Relaxed crystal structures

NaLuF4 (R-3m), relaxed in r2SCAN:
{"group": "R-3m", "cell": {"a": 3.844, "c": 18.668}, "sites": [["Lu", "3a", 0, 0, 0], ["Na", "3b", 0, 0, 0.5], ["F", "6c", 0, 0, 0.113], ["F", "6c", 0, 0, 0.3609]]}
